Relaxed structures: Pm-3m CoGa(110) on P4/mmm FePt(001)

2 cells of CoGa(110) on 3 of FePt(001), with [001] along [100]; the film is strained by +2.0% and −3.8% in the plane and +1.4% along its normal. The learned potential PET-MAD placed the film on the substrate, for up to three pairs of terminations. DFT then relaxed up to 6 Å on each side of the interface, with the rest of the substrate held and the rest of the film rigid, and the same atoms of each slab alone.

The interface (12 Co, 12 Fe, 12 Ga and 12 Pt atoms), relaxed in r2SCAN+rVV10:
48
Lattice="2.7272 0 0 0 8.1816 0 0 0 38.4" pbc="T T F"
Pt 1.364 1.364 6.544
Pt 1.364 4.091 6.544
Pt 1.364 6.818 6.544
Fe 0 0 8.399
Fe 0 2.727 8.399
Fe 0 5.454 8.399
Pt 1.364 1.364 10.254
Pt 1.364 4.091 10.254
Pt 1.364 6.818 10.254
Fe 0 0 12.108
Fe 0 2.727 12.108
Fe 0 5.454 12.108
Pt 1.364 1.364 13.963
Pt 1.364 4.091 13.963
Pt 1.364 6.818 13.963
Fe 0 2.78 15.789
Fe 0 5.454 15.817
Fe 0 8.129 15.789
Pt 1.363 1.363 17.547
Pt 1.364 4.093 17.691
Pt 1.364 6.815 17.69
Fe 0 0.067 19.444
Fe 2.727 2.659 19.444
Fe 0.001 5.455 19.501
Ga 1.366 1.363 21.395
Co 0.003 3.461 21.59
Ga 1.367 5.453 21.624
Co 0.003 7.446 21.59
Co 0.003 1.362 23.542
Ga 1.367 3.392 23.614
Ga 1.367 7.512 23.614
Co 0.003 5.452 23.672
Ga 1.367 1.361 25.62
Co 0.003 3.401 25.653
Ga 1.367 5.451 25.672
Co 0.003 7.501 25.653
Co 0.004 1.359 27.681
Ga 1.366 3.405 27.703
Co 0.004 5.45 27.681
Ga 1.366 7.496 27.703
Ga 1.366 1.358 29.714
Co 0.003 3.402 29.688
Ga 1.366 5.449 29.714
Co 0.003 7.493 29.688
Co 0.003 1.36 31.628
Co 0.003 5.451 31.628
Ga 1.365 3.407 31.911
Ga 1.365 7.497 31.911

The strained slab of Pm-3m CoGa(110) alone (12 Co and 12 Ga atoms), relaxed in r2SCAN+rVV10:
24
Lattice="2.7272 0 0 0 8.1816 0 0 0 24" pbc="T T F"
Ga 1.366 1.359 6.773
Ga 1.366 5.45 6.773
Co 0.004 3.404 7.057
Co 0.004 7.495 7.057
Co 0.004 1.356 8.999
Ga 1.367 3.402 8.971
Co 0.004 5.447 8.998
Ga 1.367 7.493 8.971
Ga 1.368 1.359 10.981
Co 0.005 3.405 11.006
Ga 1.368 5.45 10.981
Co 0.004 7.495 11.006
Co 0.005 1.359 12.998
Ga 1.368 3.405 13.019
Co 0.005 5.45 12.998
Ga 1.368 7.495 13.019
Ga 1.367 1.357 15.03
Co 0.004 3.402 15.004
Ga 1.367 5.448 15.03
Co 0.004 7.493 15.004
Co 0.004 1.36 16.944
Co 0.004 5.451 16.944
Ga 1.366 3.406 17.227
Ga 1.366 7.497 17.227
